Relaxed structures from a DFT study of Cu on Al's site in YAl3N4 (Cm)

They can include metastable forms and reference structures, such as a clean host or a free molecule. Learned potentials proposed many of the starting structures, and made any amorphous part.

A periodic cell (Al26CuN36Y9, charge +3, net moment 1 μB), relaxed in HSE06:
72
Lattice="0 -9.8123 0 9.1326 0 5.0285 -8.6343 -4.9061 5.0669" pbc="T T T"
Y -0.026 -9.847 0.074
N 0.176 -8.132 1.263
N 0.15 -4.842 1.278
N 0.361 -1.656 1.543
Al 2.158 -1.609 1.653
Al 1.917 -8.099 1.98
Al 1.86 -4.882 2.023
Al -1.376 -8.101 2.317
Al -1.35 -4.894 2.38
Al -1.285 -1.686 2.469
N -1.456 -9.785 3.196
N 4.712 -8.187 3.406
N -1.182 -6.509 3.369
N 4.723 -4.936 3.395
N -1.206 -3.296 3.514
N 4.51 -1.661 3.492
N 1.508 -7.936 3.788
N -4.715 -9.834 3.86
N -4.569 -6.527 3.944
N 1.324 -4.868 3.927
N -4.65 -3.302 3.858
Cu 0.27 -9.379 3.984
N 7.187 -6.599 3.958
N 7.173 -0.07 3.984
Al 0.445 -6.553 4.362
Al -5.505 -4.914 4.375
Al 6.314 -4.932 4.441
Al -5.486 -11.555 4.531
Al 6.296 -8.211 4.463
Al -5.434 -8.119 4.484
Al 6.208 -1.671 4.499
Al 0.152 -3.703 4.679
Y 2.795 -11.403 4.998
Y -2.74 -9.844 4.981
Y -2.638 -6.561 5.013
Y 3.258 -4.924 5.012
Y -2.815 -3.354 5.036
Y 3.259 -8.212 5.052
N 0.548 -10.204 5.684
N -2.601 -11.497 6.322
N 3.579 -9.967 6.272
N 3.31 -3.192 6.264
N -5.713 -8.199 6.448
N -2.576 -8.214 6.357
N 6.021 -8.144 6.421
N 3.358 -6.549 6.377
N -2.531 -4.965 6.411
N -5.709 -4.847 6.406
N -5.774 -11.409 6.452
N 0.108 -6.596 6.506
N 6.01 -4.897 6.453
N 6.151 -1.727 6.47
N -0.136 -9.966 6.649
N 0.09 -3.358 6.561
Al 5.306 -9.869 7.022
Al 5.042 -3.245 7.024
Al 5.07 -6.534 7.085
Al -1.041 -11.72 7.227
Al -0.974 -8.048 7.204
Al -0.874 -5.011 7.216
Al -4.051 -11.463 7.492
Al -4.02 -8.201 7.526
Al 1.889 -6.579 7.479
Al -4.01 -4.922 7.533
Al 1.94 -3.309 7.524
Al 2.71 -9.858 7.86
N 2.086 -11.491 8.485
N 2.082 -8.209 8.503
N 1.954 -4.949 8.502
N -1.455 -8.17 9.016
Y 0.53 -11.4 10.012
Y 0.516 -8.102 10.072

A periodic cell (Al26CuN36Y9, charge +2, net moment 2 μB), relaxed in HSE06:
72
Lattice="0 -9.8123 0 9.1326 0 5.0285 -8.6343 -4.9061 5.0669" pbc="T T T"
N 0.096 -4.945 1.301
N 0.132 -1.75 1.252
N 0.079 -8.215 1.378
Al 1.868 -1.675 1.889
Al 1.843 -8.15 2.099
Al 1.815 -4.904 2.064
Al -1.457 -7.783 2.18
Al -1.301 -1.957 2.347
Al -1.393 -4.928 2.409
N 4.72 -8.135 3.357
N 4.708 -4.919 3.431
N -1.243 -6.523 3.464
N -1.302 -3.409 3.489
N 4.607 -1.646 3.476
N 0.937 -1.678 3.836
N -0.143 -10.724 3.85
N 1.415 -7.97 3.928
N 1.276 -4.87 3.946
N -4.436 -9.794 4
N 7.169 -9.814 3.96
N -4.629 -6.494 3.994
N -4.649 -3.27 3.958
N 7.133 -3.228 3.976
Al 6.32 -8.161 4.374
Al -5.44 -11.404 4.488
Al -5.429 -8.182 4.491
Al 0.412 -6.497 4.477
Al -5.549 -4.882 4.473
Al 6.302 -4.91 4.47
Al 0.258 -3.438 4.548
Al 6.252 -1.621 4.476
Y -2.343 -9.823 4.897
Y -8.527 -11.487 5.003
Y 2.965 -11.39 4.969
Cu 0.525 -9.268 5.002
Y 3.309 -8.124 5.044
Y 3.214 -4.871 5.018
Y 9.086 -0.038 5.026
Y -2.783 -13.081 5.109
Y -2.724 -6.546 5.084
N -2.553 -11.333 6.327
N 3.386 -9.835 6.342
N -2.581 -8.271 6.333
N 3.35 -3.176 6.31
N 3.336 -6.483 6.384
N -2.592 -4.921 6.427
N -5.842 -11.43 6.479
N -5.814 -8.192 6.523
N 5.979 -8.14 6.503
N 0.073 -6.527 6.538
N -5.87 -4.909 6.527
N 5.989 -4.892 6.494
N 0.08 -3.254 6.524
N 6.098 -11.423 6.599
N 0.093 -9.772 6.848
Al 5.059 -9.826 7.137
Al 5.025 -3.241 7.132
Al -0.876 -11.413 7.186
Al -0.928 -8.152 7.201
Al 4.994 -6.468 7.165
Al -0.884 -4.911 7.166
Al -4.058 -11.387 7.449
Al 1.944 -9.781 7.533
Al -4.04 -8.215 7.499
Al 1.879 -6.521 7.503
Al -4.078 -4.912 7.528
Al 1.922 -3.238 7.5
N 2.103 -11.413 8.477
N 2.113 -8.155 8.493
N 1.963 -4.866 8.494
N -1.396 -11.452 9.051
Y 0.506 -8.266 9.957

A periodic cell (Al26CuN36Y9, charge +1, net moment 3 μB), relaxed in HSE06:
72
Lattice="0 -9.8123 0 9.1326 0 5.0285 -8.6343 -4.9061 5.0669" pbc="T T T"
Y -0.012 -9.801 0.061
N 0.135 -4.909 1.332
N 0.172 -1.681 1.348
N 0.187 -8.117 1.389
Al 1.973 -8.124 1.992
Al 1.938 -1.693 2.014
Al 1.854 -4.905 2.079
Al -1.39 -8.057 2.379
Al -1.355 -4.904 2.447
Al -1.383 -1.756 2.366
N -1.151 -9.814 3.119
N 4.639 -8.169 3.466
N -1.245 -6.529 3.474
N 4.723 -4.906 3.458
N -1.229 -3.277 3.467
N 4.662 -1.648 3.454
N 1.24 -8.036 3.801
N 1.294 -1.769 3.839
N -4.434 -9.811 4.017
Cu 0.607 -9.834 4.032
N 7.199 -9.807 3.995
N 7.18 -6.575 4.011
N -4.614 -6.525 3.973
N 1.28 -4.904 3.961
N -4.607 -3.285 3.981
N 7.184 -3.239 4.008
Al -5.424 -11.419 4.493
Al -5.429 -8.203 4.494
Al 6.275 -8.177 4.487
Al 0.355 -6.464 4.513
Al -5.514 -4.906 4.474
Al 6.322 -4.905 4.497
Al 0.379 -3.319 4.508
Al 6.287 -1.635 4.484
Y -2.386 -9.815 5.023
Y 3.216 -4.907 5.041
Y -2.71 -13.082 5.099
Y 3.155 -11.441 5.067
Y 3.105 -8.192 5.058
Y -2.725 -6.541 5.105
N -2.55 -11.406 6.401
N 3.372 -9.804 6.409
N -2.551 -8.224 6.397
N 3.346 -6.556 6.374
N -2.56 -4.903 6.447
N 3.349 -3.273 6.387
N -5.768 -11.416 6.505
N -5.777 -8.204 6.505
N 6.014 -8.152 6.504
N 0.111 -6.547 6.54
N -5.807 -4.909 6.512
N 6.016 -4.907 6.519
N 0.111 -3.265 6.547
N 6.009 -1.658 6.502
N 0.081 -9.812 6.891
Al 5.085 -9.809 7.149
Al 5.046 -6.532 7.136
Al 5.049 -3.283 7.142
Al -0.858 -11.43 7.225
Al -0.861 -8.196 7.222
Al -0.85 -4.902 7.189
Al -4.025 -11.416 7.523
Al -4.027 -8.21 7.518
Al 1.903 -6.545 7.536
Al -4.045 -4.909 7.549
Al 1.901 -3.269 7.535
Al 1.875 -9.814 7.554
N 2.094 -11.451 8.529
N 2.093 -8.175 8.525
N 1.973 -4.908 8.532
Y 0.529 -11.432 10.05
Y 0.53 -8.194 10.044

A periodic cell (Al26CuN36Y9), relaxed in HSE06:
72
Lattice="0 -9.8123 0 9.1326 0 5.0285 -8.6343 -4.9061 5.0669" pbc="T T T"
N 0.171 -8.121 1.272
N 0.152 -4.907 1.336
N 0.171 -1.691 1.271
Al 1.883 -8.117 2.002
Al 1.883 -1.691 2
Al 1.858 -4.904 2.082
Al -1.312 -8.109 2.377
Al -1.334 -4.909 2.442
Al -1.312 -1.707 2.377
N -1.143 -9.814 3.236
N -1.223 -3.279 3.449
N 4.663 -8.181 3.465
N -1.221 -6.538 3.45
N 4.705 -4.907 3.458
N 4.663 -1.635 3.465
Cu 0.604 -9.808 3.943
N 1.255 -8.066 3.852
N 1.254 -1.735 3.852
N -4.492 -9.811 4.02
N 7.193 -9.809 3.979
N 7.148 -6.574 4.013
N -4.597 -6.527 3.986
N 1.289 -4.9 3.968
N -4.596 -3.281 3.987
N 7.149 -3.235 4.013
Al -5.443 -11.435 4.512
Al -5.443 -8.188 4.513
Al 6.286 -8.187 4.497
Al 0.379 -6.498 4.489
Al -5.501 -4.905 4.486
Al 6.305 -4.904 4.496
Al 0.376 -3.307 4.488
Al 6.287 -1.622 4.496
Y -2.496 -9.814 5.041
Y -2.692 -13.081 5.087
Y 3.146 -11.436 5.059
Y 3.146 -8.186 5.059
Y -2.692 -6.544 5.087
Y -8.624 -4.905 5.063
Y 3.216 -4.911 5.056
N -2.555 -11.428 6.411
N 3.359 -9.813 6.409
N -2.554 -8.198 6.41
N 3.37 -6.555 6.382
N -2.569 -4.907 6.432
N 3.37 -3.26 6.38
N -5.773 -11.424 6.526
N -5.774 -8.197 6.526
N 6.027 -8.179 6.528
N 0.109 -6.545 6.549
N -5.821 -4.905 6.517
N 6.021 -4.905 6.522
N 0.111 -3.265 6.549
N 6.03 -1.633 6.527
N 0.079 -9.812 6.98
Al 5.07 -6.541 7.146
Al 5.069 -3.269 7.146
Al -0.874 -11.427 7.23
Al 5.071 -9.812 7.155
Al -0.873 -8.196 7.229
Al -0.861 -4.904 7.178
Al -4.028 -11.435 7.533
Al -4.027 -8.193 7.531
Al 1.913 -6.551 7.526
Al -4.059 -4.908 7.536
Al 1.913 -3.266 7.526
Al 1.882 -9.815 7.569
N 2.103 -11.465 8.526
N 2.103 -8.165 8.527
N 2.018 -4.909 8.494
Y 0.509 -11.408 10.021
Y 0.51 -8.218 10.022

A periodic cell (Al26CuN36Y9, charge -1, net moment 1 μB), relaxed in HSE06:
72
Lattice="0 -9.8123 0 9.1326 0 5.0285 -8.6343 -4.9061 5.0669" pbc="T T T"
Y 0.019 -9.812 0.018
N 0.167 -8.12 1.289
N 0.151 -4.906 1.326
N 0.167 -1.691 1.289
Al 1.88 -8.112 2.04
Al 1.88 -1.695 2.04
Al 1.858 -4.904 2.074
Al -1.337 -8.143 2.387
Al -1.329 -4.908 2.445
Al -1.336 -1.672 2.386
N -1.25 -9.813 3.234
N 4.679 -8.185 3.448
N -1.224 -6.542 3.437
N -1.224 -3.273 3.437
N 4.681 -1.631 3.448
N 4.702 -4.908 3.456
N 1.34 -8.027 3.866
N 1.272 -4.901 3.95
N 1.34 -1.774 3.867
N -4.514 -9.811 4.017
Cu 0.561 -9.808 3.985
N 7.205 -9.81 3.982
N 7.147 -6.571 4.013
N -4.59 -6.527 3.985
N -4.589 -3.282 3.985
N 7.149 -3.238 4.013
Al -5.447 -11.438 4.515
Al -5.448 -8.184 4.515
Al 6.288 -8.186 4.493
Al 0.398 -6.524 4.455
Al -5.497 -4.905 4.493
Al 6.301 -4.904 4.496
Al 0.399 -3.281 4.455
Al 6.29 -1.623 4.493
Y -2.52 -9.812 5.035
Y 3.188 -4.907 5.04
Y 3.178 -11.438 5.062
Y 3.175 -8.189 5.063
Y -2.676 -6.542 5.08
Y -2.677 -3.274 5.08
N -2.551 -11.437 6.409
N 3.357 -9.814 6.427
N -2.551 -8.19 6.41
N 3.362 -6.536 6.385
N -2.56 -4.907 6.426
N 3.362 -3.279 6.384
N -5.771 -11.422 6.516
N -5.771 -8.199 6.516
N 6.003 -8.165 6.498
N -5.819 -4.904 6.512
N 6.025 -4.905 6.518
N 6.003 -1.646 6.498
N 0.11 -6.546 6.554
N 0.109 -3.263 6.555
N 0.079 -9.812 7.008
Al 5.064 -6.536 7.137
Al 5.064 -3.275 7.136
Al -0.874 -11.427 7.231
Al 5.081 -9.811 7.157
Al -0.873 -8.196 7.23
Al -0.853 -4.905 7.177
Al -4.029 -11.439 7.524
Al -4.029 -8.189 7.524
Al 1.908 -6.547 7.527
Al -4.059 -4.908 7.522
Al 1.908 -3.27 7.526
Al 1.886 -9.815 7.576
N 2.098 -11.473 8.533
N 2.097 -8.157 8.533
N 2.017 -4.908 8.506
Y 0.505 -11.417 10.027
Y 0.506 -8.206 10.029

A periodic cell (Al26CuN36Y9, charge -2), relaxed in HSE06:
72
Lattice="0 -9.8123 0 9.1326 0 5.0285 -8.6343 -4.9061 5.0669" pbc="T T T"
Y 0.003 -9.812 0.037
N 0.161 -8.112 1.291
N 0.134 -4.907 1.311
N 0.162 -1.7 1.29
Al 1.87 -8.111 2.059
Al 1.842 -4.905 2.06
Al 1.87 -1.696 2.06
Al -1.362 -8.151 2.371
Al -1.345 -4.909 2.435
Al -1.36 -1.666 2.371
N -1.426 -9.815 3.131
N 4.675 -8.185 3.425
N -1.248 -6.543 3.425
N 4.691 -4.909 3.444
N -1.247 -3.274 3.424
N 4.676 -1.633 3.424
N 1.396 -7.947 3.863
N 1.234 -4.901 3.927
N 1.393 -1.853 3.864
N -4.507 -9.811 4.037
N 7.196 -9.811 3.976
N 7.14 -6.569 4.001
N -4.605 -6.526 3.969
N -4.605 -3.284 3.968
N 7.141 -3.241 4
Cu 0.743 -9.806 4.064
Al 0.389 -6.528 4.429
Al 0.389 -3.276 4.43
Al -5.448 -11.429 4.507
Al -5.449 -8.194 4.508
Al 6.273 -8.181 4.48
Al -5.516 -4.905 4.487
Al 6.289 -4.905 4.485
Al 6.274 -1.63 4.479
Y -2.469 -9.813 5.016
Y 3.148 -4.91 5.007
Y -2.694 -13.08 5.066
Y 3.185 -11.416 5.063
Y 3.183 -8.213 5.065
Y -2.693 -6.549 5.067
N -2.556 -11.442 6.401
N -2.555 -8.186 6.402
N 3.337 -6.523 6.372
N -2.57 -4.908 6.41
N 3.337 -3.294 6.37
N -5.781 -11.419 6.498
N 3.395 -9.815 6.469
N -5.781 -8.203 6.499
N 5.979 -8.132 6.454
N -5.821 -4.905 6.492
N 6.011 -4.906 6.503
N 5.98 -1.681 6.452
N 0.096 -6.542 6.558
N 0.096 -3.267 6.558
N 0.07 -9.812 7.011
Al 5.043 -6.532 7.112
Al 5.042 -3.281 7.111
Al -0.88 -11.431 7.224
Al 5.144 -9.813 7.178
Al -0.879 -8.192 7.223
Al -0.865 -4.905 7.173
Al -4.043 -11.439 7.505
Al -4.043 -8.192 7.504
Al 1.893 -6.545 7.519
Al -4.074 -4.909 7.507
Al 1.893 -3.275 7.518
Al 1.892 -9.817 7.565
N 2.091 -11.477 8.527
N 2.09 -8.156 8.527
N 1.993 -4.91 8.51
Y 0.498 -11.421 10.019
Y 0.498 -8.203 10.02

A periodic cell (Al26CuN36Y9, charge -4), relaxed in HSE06:
72
Lattice="0 -9.8123 0 9.1326 0 5.0285 -8.6343 -4.9061 5.0669" pbc="T T T"
N 0.16 -8.184 1.147
N 0.155 -4.912 1.107
N 0.158 -1.64 1.141
Al 1.95 -4.911 1.769
Al 1.865 -8.149 1.937
Al 1.864 -1.667 1.934
Al -1.459 -4.913 2.13
Al -1.4 -8.209 2.215
Al -1.398 -1.615 2.213
Al 4.534 -0.012 2.514
N -1.372 -9.818 3.128
N -1.329 -6.533 3.081
N -1.325 -3.291 3.084
N 4.591 -4.918 3.431
N 4.555 -8.171 3.483
N 1.416 -4.902 3.529
N 4.553 -1.665 3.485
N 1.298 -7.919 3.735
N 1.291 -1.877 3.731
Cu 0.643 -9.803 3.848
Al 0.347 -6.362 3.873
Al 0.353 -3.442 3.865
N -4.405 -6.533 4.033
N -4.406 -3.295 4.032
N -4.398 -9.82 4.052
N 6.929 -9.822 4.147
N 6.935 -6.547 4.163
N 6.935 -3.285 4.161
Al -5.29 -11.466 4.544
Al -5.289 -8.176 4.545
Al 6.125 -8.188 4.58
Al -5.318 -4.915 4.593
Al 6.129 -4.916 4.556
Al 6.126 -1.643 4.58
Y -2.399 -9.825 5.031
Y 3.047 -4.921 5.024
Y 2.998 -11.446 5.063
Y 3.003 -8.199 5.064
Y -2.415 -6.503 5.062
Y -2.416 -3.344 5.061
N -5.705 -11.466 6.434
N -2.506 -11.488 6.419
N 3.317 -9.825 6.426
N -5.706 -8.171 6.436
N -2.506 -8.169 6.422
N 3.285 -6.542 6.397
N 3.283 -3.295 6.393
N 5.878 -8.177 6.507
N -5.768 -4.912 6.53
N -2.612 -4.923 6.495
N 5.852 -4.914 6.48
N 5.881 -1.653 6.507
Al 5.052 -9.821 7.169
Al 5.017 -6.551 7.153
Al 5.015 -3.277 7.151
N 0.069 -9.828 7.422
Al -0.945 -4.92 7.398
Al -4.045 -11.469 7.519
Al -0.964 -11.466 7.471
Al -4.047 -8.179 7.52
Al -0.962 -8.187 7.469
N 0.084 -6.575 7.55
N 0.083 -13.076 7.556
Al 1.978 -13.102 7.719
Al 1.977 -9.825 7.703
Al 1.978 -6.549 7.721
N 2.286 -11.457 8.61
N 2.286 -8.194 8.612
N 2.278 -4.919 8.634
Y 0.47 -11.476 9.845
Y 0.467 -8.157 9.843
Y 0.446 -4.909 9.847

A periodic cell (Al26CuN36Y9, charge -3, net moment 1 μB), relaxed in HSE06:
72
Lattice="0 -9.8123 0 9.1326 0 5.0285 -8.6343 -4.9061 5.0669" pbc="T T T"
N 0.162 -8.179 1.148
N 0.156 -4.882 1.167
N 0.164 -1.69 1.201
Al 1.969 -4.936 1.815
Al 1.893 -8.154 1.914
Al 1.941 -1.618 1.899
Al -1.425 -8.203 2.197
Al -1.486 -4.923 2.157
Al -1.45 -1.602 2.216
N -1.394 -9.809 3.108
N -1.344 -6.537 3.083
N -1.332 -3.288 3.151
Al 0.444 -3.314 3.442
N 4.584 -8.18 3.464
N 4.564 -4.923 3.458
N 4.579 -1.648 3.471
N 1.323 -4.887 3.602
N 1.363 -7.935 3.693
N 1.368 -1.815 3.682
Cu 0.612 -9.78 3.819
Al 0.34 -6.45 3.854
N -4.42 -6.541 4.035
N -4.41 -3.285 4.039
N -4.403 -9.825 4.055
N 6.955 -9.821 4.193
N 6.954 -6.553 4.172
N 6.932 -3.299 4.178
Al -5.308 -11.458 4.541
Al -5.3 -8.188 4.554
Al 6.131 -8.187 4.585
Al -5.32 -4.912 4.566
Al 6.118 -4.925 4.569
Al 6.131 -1.651 4.582
Y -2.395 -9.826 5.034
Y 3.008 -4.924 5.042
Y 3.03 -11.45 5.065
Y 3.031 -8.204 5.061
Y -2.429 -6.545 5.066
Y -2.452 -3.311 5.078
N -5.707 -11.457 6.44
N -2.509 -11.469 6.431
N 3.312 -9.831 6.435
N -2.511 -8.188 6.441
N 3.273 -6.545 6.406
N 3.272 -3.301 6.402
N -5.706 -8.184 6.458
N 5.863 -8.172 6.503
N -5.732 -4.897 6.491
N -2.543 -4.933 6.472
N 5.851 -4.912 6.501
N 5.867 -1.665 6.51
Al 5.045 -9.818 7.178
Al 4.999 -6.555 7.16
Al 4.99 -3.281 7.154
N 0.06 -13.104 7.393
N 0.073 -9.828 7.445
Al -4.042 -11.464 7.531
Al -0.957 -11.463 7.468
Al -4.038 -8.184 7.541
Al -0.962 -8.193 7.478
Al -0.954 -4.943 7.475
N 0.08 -6.573 7.601
Al -4.059 -4.915 7.559
Al 1.946 -13.101 7.705
Al 1.972 -9.828 7.706
Al 1.971 -6.553 7.731
N 2.254 -11.468 8.622
N 2.277 -8.197 8.628
N 2.256 -4.908 8.64
Y 0.465 -8.168 9.843
Y 0.469 -11.443 9.887
Y 0.468 -4.944 9.907

A periodic cell (Al26CuN36Y9), relaxed in HSE06:
72
Lattice="0 -9.8123 0 9.1326 0 5.0285 -8.6343 -4.9061 5.0669" pbc="T T T"
Y 0.001 -9.788 0.044
N 0.148 -4.912 1.324
N 0.173 -1.68 1.274
N 0.213 -8.108 1.382
Al 1.99 -8.133 1.954
Al 1.898 -1.697 2.006
Al 1.863 -4.905 2.066
Al -1.361 -8.128 2.417
Al -1.349 -4.895 2.434
Al -1.339 -1.672 2.379
N -1.265 -9.808 3.225
N 4.707 -4.905 3.447
N -1.218 -3.268 3.433
N 4.673 -1.637 3.442
N 4.615 -8.182 3.476
N -1.255 -6.517 3.451
N 1.195 -8.04 3.748
N 1.334 -1.77 3.847
N 1.283 -4.907 3.948
Cu 0.554 -9.873 3.978
N -4.525 -9.81 3.991
N 7.201 -9.802 3.982
N 7.15 -6.582 4.011
N -4.614 -6.531 3.953
N -4.597 -3.285 3.972
N 7.155 -3.239 3.998
Al -5.447 -11.435 4.483
Al -5.46 -8.19 4.488
Al 6.259 -8.185 4.498
Al 0.335 -6.453 4.481
Al -5.507 -4.91 4.458
Al 6.307 -4.905 4.485
Al 0.392 -3.293 4.467
Al 6.288 -1.627 4.485
Y -2.536 -9.825 5.03
Y 3.045 -8.199 5.035
Y 3.209 -4.905 5.037
Y -2.685 -13.081 5.073
Y 3.176 -11.447 5.057
Y -2.725 -6.543 5.086
N 3.346 -6.572 6.349
N -2.549 -11.446 6.411
N 3.352 -9.791 6.396
N -2.554 -8.197 6.396
N -2.561 -4.902 6.429
N 3.354 -3.279 6.385
N -5.752 -11.422 6.499
N -5.773 -8.201 6.5
N 6.021 -8.161 6.498
N 0.114 -6.547 6.519
N -5.796 -4.915 6.49
N 6.01 -4.907 6.503
N 0.111 -3.268 6.532
N 6.002 -1.645 6.487
N 0.082 -9.813 6.967
Al 5.08 -9.804 7.136
Al 5.054 -6.548 7.114
Al 5.061 -3.271 7.128
Al -0.868 -11.43 7.222
Al -0.877 -8.204 7.213
Al -0.854 -4.899 7.175
Al -4.017 -11.433 7.528
Al -4.025 -8.193 7.516
Al 1.903 -6.546 7.519
Al -4.045 -4.911 7.533
Al 1.893 -3.27 7.517
Al 1.877 -9.816 7.569
N 2.075 -11.472 8.533
N 2.078 -8.157 8.517
N 1.984 -4.909 8.507
Y 0.499 -11.425 10.05
Y 0.503 -8.212 10.023

A periodic cell (Al26CuN36Y9, charge +1, net moment 1 μB), relaxed in HSE06:
72
Lattice="0 -9.8123 0 9.1326 0 5.0285 -8.6343 -4.9061 5.0669" pbc="T T T"
N 0.12 -1.738 1.227
N 0.107 -4.952 1.296
N 0.096 -8.203 1.35
Al 1.816 -1.657 1.955
Al 1.847 -8.147 2.087
Al 1.818 -4.896 2.066
Al -1.428 -7.838 2.2
Al -1.39 -4.939 2.395
Al -1.265 -1.886 2.405
N 4.713 -8.144 3.368
N -1.233 -6.541 3.449
N 4.701 -4.915 3.432
N -1.296 -3.437 3.455
N 4.608 -1.643 3.475
N 0.928 -11.465 3.837
N -0.33 -10.779 3.941
N 1.403 -7.968 3.916
N 1.276 -4.853 3.948
N -4.436 -9.796 3.995
N 7.167 -9.812 3.957
N -4.618 -6.499 3.99
N -4.63 -3.268 3.961
N 7.127 -3.226 3.977
Al 6.316 -8.162 4.385
Al -5.428 -11.404 4.492
Al -5.427 -8.182 4.505
Al 0.415 -6.483 4.47
Al -5.532 -4.882 4.483
Al 6.299 -4.909 4.464
Al 0.275 -3.364 4.521
Al 6.248 -1.621 4.498
Y 2.933 -11.39 4.947
Y -2.31 -9.854 4.899
Cu 0.519 -9.297 4.966
Y 3.292 -8.132 5.037
Y 3.212 -4.868 5.027
Y 9.098 -0.034 5.01
Y -2.743 -13.077 5.092
Y -2.708 -6.551 5.075
N 3.376 -9.84 6.335
N -2.578 -8.268 6.333
N 3.355 -3.17 6.309
N -2.567 -11.347 6.354
N 3.342 -6.494 6.381
N -2.592 -4.918 6.417
N -5.834 -11.426 6.484
N -5.82 -8.177 6.53
N 5.993 -8.149 6.501
N 0.079 -6.523 6.54
N -5.865 -4.902 6.524
N 5.986 -4.901 6.481
N 0.08 -3.252 6.533
N 6.101 -11.424 6.593
N 0.098 -9.763 6.864
Al 5.056 -9.837 7.133
Al 5.041 -3.235 7.125
Al -0.875 -11.412 7.174
Al -0.93 -8.153 7.201
Al 5.005 -6.479 7.157
Al -0.886 -4.902 7.161
Al -4.062 -11.392 7.457
Al 1.94 -9.784 7.536
Al -4.042 -8.21 7.496
Al 1.888 -6.526 7.507
Al -4.079 -4.915 7.52
Al 1.927 -3.241 7.495
N 2.115 -11.42 8.481
N 2.119 -8.157 8.497
N 1.988 -4.87 8.486
N -1.407 -11.452 9.045
Y 0.594 -11.476 10.017
Y 0.501 -8.263 9.966

A periodic cell (Al26CuN36Y9, charge +3, net moment 1 μB), relaxed in DD-RSH-CAM:
72
Lattice="0 -9.8123 0 9.1326 0 5.0285 -8.6343 -4.9061 5.0669" pbc="T T T"
Y -0.021 -9.84 0.076
N 0.17 -8.141 1.306
N 0.149 -4.844 1.277
N 0.355 -1.645 1.553
Al 2.155 -1.613 1.647
Al 1.933 -8.082 1.985
Al 1.857 -4.875 2.022
Al -1.426 -8.085 2.298
Al -1.344 -4.896 2.387
Al -1.3 -1.688 2.466
N -1.479 -9.779 3.2
N 4.714 -8.191 3.404
N -1.177 -6.517 3.373
N 4.724 -4.938 3.4
N -1.202 -3.294 3.515
N 4.511 -1.664 3.496
N 1.522 -7.936 3.801
N -4.726 -9.835 3.864
Cu 0.255 -9.337 3.915
N -4.568 -6.525 3.947
N 1.323 -4.862 3.928
N -4.64 -3.302 3.871
N 7.18 -0.072 3.987
Al 6.301 -8.208 4.442
Al 0.456 -6.538 4.364
Al -5.502 -4.912 4.377
Al 6.32 -4.936 4.434
Al -5.485 -11.557 4.53
Al -5.436 -8.117 4.483
Al 6.214 -1.677 4.489
Al 0.156 -3.691 4.684
Y 2.803 -11.401 5.04
Y -2.758 -9.855 4.999
Y -2.637 -6.567 5.02
Y 3.258 -4.912 5.015
Y -2.804 -3.36 5.05
Y 3.281 -8.204 5.067
N 0.573 -10.231 5.593
N -2.603 -11.507 6.33
N 3.577 -9.951 6.29
N 3.313 -3.198 6.285
N -5.716 -8.197 6.449
N -2.584 -8.218 6.354
N 6.006 -8.136 6.411
N 3.353 -6.535 6.381
N -2.539 -4.977 6.42
N -5.718 -4.847 6.417
N -5.772 -11.404 6.456
N 0.107 -6.605 6.501
N 6.014 -4.898 6.458
N 6.147 -1.728 6.47
N -0.141 -9.982 6.583
N 0.087 -3.369 6.564
Al 5.295 -9.87 7.024
Al 5.044 -3.248 7.035
Al 5.059 -6.522 7.089
Al -1.01 -11.675 7.205
Al -0.956 -8.106 7.175
Al -0.88 -5.019 7.215
Al -4.039 -11.465 7.497
Al -4.015 -8.2 7.529
Al 1.886 -6.577 7.481
Al -4.01 -4.929 7.538
Al 1.935 -3.311 7.529
Al 2.696 -9.857 7.868
N 2.086 -11.495 8.498
N 2.083 -8.203 8.511
N 1.96 -4.948 8.508
N -1.436 -11.505 9.016
N -1.448 -8.182 9.002
Y 0.531 -11.412 10.025
Y 0.51 -8.103 10.073

A periodic cell (Al26CuN36Y9, charge +2, net moment 2 μB), relaxed in DD-RSH-CAM:
72
Lattice="0 -9.8123 0 9.1326 0 5.0285 -8.6343 -4.9061 5.0669" pbc="T T T"
N 0.1 -4.947 1.305
N 0.122 -1.742 1.251
N 0.08 -8.209 1.387
Al 1.838 -1.676 1.924
Al 1.843 -8.15 2.106
Al 1.816 -4.898 2.064
Al -1.46 -7.781 2.173
Al -1.386 -4.926 2.413
Al -1.283 -1.93 2.386
N 4.737 -8.141 3.347
N 4.712 -4.922 3.432
N -1.234 -6.531 3.461
N -1.296 -3.417 3.485
N 4.626 -1.648 3.473
N -0.217 -10.703 3.819
N 0.944 -11.449 3.861
N 1.427 -7.961 3.947
N 1.283 -4.857 3.945
N -4.466 -9.798 3.991
N -4.63 -6.495 3.997
N -4.646 -3.271 3.965
N 7.134 -3.233 3.977
N 7.181 -0.003 3.954
Al 6.334 -8.164 4.356
Al -5.45 -11.415 4.492
Al -5.441 -8.176 4.494
Al 0.42 -6.474 4.465
Al -5.549 -4.883 4.477
Al 6.303 -4.913 4.469
Al 0.273 -3.402 4.519
Al 6.261 -1.621 4.48
Y -2.397 -9.835 4.893
Y -8.528 -11.484 5.008
Y 2.98 -11.401 4.958
Cu 0.519 -9.303 4.968
Y 3.343 -8.115 5.037
Y 3.217 -4.868 5.023
Y 9.095 -0.033 5.031
Y -2.769 -13.094 5.103
Y -2.719 -6.552 5.077
N -2.554 -11.341 6.325
N 3.362 -9.83 6.331
N -2.58 -8.278 6.329
N 3.352 -3.179 6.318
N 3.337 -6.484 6.387
N -2.589 -4.931 6.423
N -5.842 -11.431 6.488
N -5.817 -8.185 6.53
N 5.973 -8.14 6.502
N 0.074 -6.541 6.53
N -5.876 -4.912 6.541
N 5.991 -4.896 6.498
N 0.081 -3.255 6.52
N 6.097 -11.422 6.609
N 0.099 -9.767 6.83
Al 5.044 -9.832 7.13
Al 5.028 -3.24 7.136
Al -0.873 -11.416 7.176
Al -0.939 -8.154 7.211
Al 4.991 -6.464 7.168
Al -0.882 -4.914 7.157
Al -4.052 -11.39 7.45
Al 1.947 -9.786 7.547
Al -4.037 -8.217 7.5
Al 1.885 -6.526 7.506
Al -4.072 -4.919 7.523
Al 1.923 -3.245 7.499
N 2.099 -11.42 8.48
N 2.106 -8.157 8.498
N 1.969 -4.872 8.494
N -1.389 -11.45 9.04
Y 0.502 -8.26 9.972
